Relaxed surfaces of Gd2O3 (P-3m1)

Miller indices refer to the conventional cell with roughly a = 3.7 Å, c = 5.9 Å. A slab's termination, or an adsorbate's site, needn't be the most stable one. Unless it was free, the lattice is the bulk crystal's, which may come from another functional.

A (0001) slab (8 Gd and 12 O atoms), relaxed in RPBE:
20
Lattice="3.7676 0 0 0 6.522 0 0 0 25.734" pbc="T T F"
O 0 2.175 7.666
O 1.884 5.436 7.666
Gd 1.884 1.089 8.32
Gd 0 4.35 8.32
O 0 0 9.845
O 1.884 3.261 9.845
Gd 0 2.173 11.352
Gd 1.884 5.434 11.352
O 1.884 1.087 11.988
O 0 4.348 11.988
O 0 2.174 13.746
O 1.884 5.435 13.746
Gd 1.884 1.088 14.382
Gd 0 4.349 14.382
O 0 0 15.889
O 1.884 3.261 15.889
Gd 0 2.172 17.414
Gd 1.884 5.433 17.414
O 1.884 1.086 18.068
O 0 4.347 18.068

A (0001) slab with H added as an adsorbate (16 Gd, 1 H and 24 O atoms), relaxed in RPBE with the first 28 atoms held:
41
Lattice="3.7676 6.522 0 -3.7676 6.522 0 0 0 25.734" pbc="T T F"
O 0 2.175 6.416
O -1.884 5.436 6.416
O 1.884 5.436 6.416
O 0 8.697 6.416
Gd 0 4.35 7.07
Gd -1.884 7.611 7.07
Gd 1.884 7.611 7.07
Gd 0 10.872 7.07
O 0 0 8.595
O -1.884 3.261 8.595
O 1.884 3.261 8.595
O 0 6.522 8.595
Gd 0 2.173 10.102
Gd -1.884 5.434 10.102
Gd 1.884 5.434 10.102
Gd 0 8.695 10.102
O 0 4.348 10.738
O -1.884 7.609 10.738
O 1.884 7.609 10.738
O 0 10.87 10.738
O 0 2.174 12.496
O -1.884 5.435 12.496
O 1.884 5.435 12.496
O 0 8.696 12.496
Gd 0 4.349 13.132
Gd -1.884 7.61 13.132
Gd 1.884 7.61 13.132
Gd 0 10.871 13.132
O -3.685 6.566 14.728
O -0.084 6.566 14.729
O -1.884 9.687 14.73
O 1.882 9.782 14.751
Gd -0.068 2.209 16.131
Gd -1.884 5.353 16.131
Gd 0.069 8.732 16.13
Gd 1.885 5.431 16.234
O -0.007 4.34 16.885
O 1.884 7.611 16.883
O 0.007 10.863 16.886
O -1.886 7.604 17.227
H -1.886 7.605 18.197

A (0001) slab (16 Gd and 24 O atoms), relaxed in RPBE with the first 28 atoms held:
40
Lattice="3.7676 6.522 0 -3.7676 6.522 0 0 0 25.734" pbc="T T F"
O 0 2.175 6.416
O -1.884 5.436 6.416
O 1.884 5.436 6.416
O 0 8.697 6.416
Gd 0 4.35 7.07
Gd -1.884 7.611 7.07
Gd 1.884 7.611 7.07
Gd 0 10.872 7.07
O 0 0 8.595
O -1.884 3.261 8.595
O 1.884 3.261 8.595
O 0 6.522 8.595
Gd 0 2.173 10.102
Gd -1.884 5.434 10.102
Gd 1.884 5.434 10.102
Gd 0 8.695 10.102
O 0 4.348 10.738
O -1.884 7.609 10.738
O 1.884 7.609 10.738
O 0 10.87 10.738
O 0 2.174 12.496
O -1.884 5.435 12.496
O 1.884 5.435 12.496
O 0 8.696 12.496
Gd 0 4.349 13.132
Gd -1.884 7.61 13.132
Gd 1.884 7.61 13.132
Gd 0 10.871 13.132
O -3.762 6.524 14.636
O -0.006 6.524 14.636
O -1.884 9.776 14.636
O 1.883 9.783 14.635
Gd 0.002 2.171 16.158
Gd -1.884 5.435 16.158
Gd 1.884 5.434 16.166
Gd -0.002 8.694 16.158
O 0.001 4.347 16.812
O -1.884 7.608 16.816
O 1.884 7.607 16.812
O -0.001 10.869 16.812
